Relaxed structures from a DFT study of the gas-phase protolysis InF3 + CH3OH → In(CH3O)F2 + HF

They can include metastable forms and fragments. Learned potentials proposed many of the starting structures.

A free molecule (1 C, 2 F, 3 H, 1 In and 1 O atoms, singlet), relaxed in ωB97X-D3(BJ):
8
pbc="F F F"
In 0.425 1.461 -0.425
C -0.486 -1.236 0.238
H -0.492 -0.977 1.312
H 0.474 -1.734 0.01
H -1.298 -1.959 0.056
O -0.717 -0.108 -0.599
F 1.82 1.51 0.921
F 0.273 3.042 -1.513

The reactants' complex (1 C, 3 F, 4 H, 1 In and 1 O atoms, singlet), relaxed in ωB97X-D3(BJ):
10
pbc="F F F"
In 0.207 1.514 -0.788
F -0.123 1.973 1.075
F -1.327 1.339 -1.98
F 1.957 1.892 -1.522
C -0.015 -1.178 0.905
H -0.039 -2.277 0.888
H -0.895 -0.77 1.423
H 0.893 -0.834 1.413
O 0.055 -0.682 -0.452
H -0.714 -0.977 -0.962
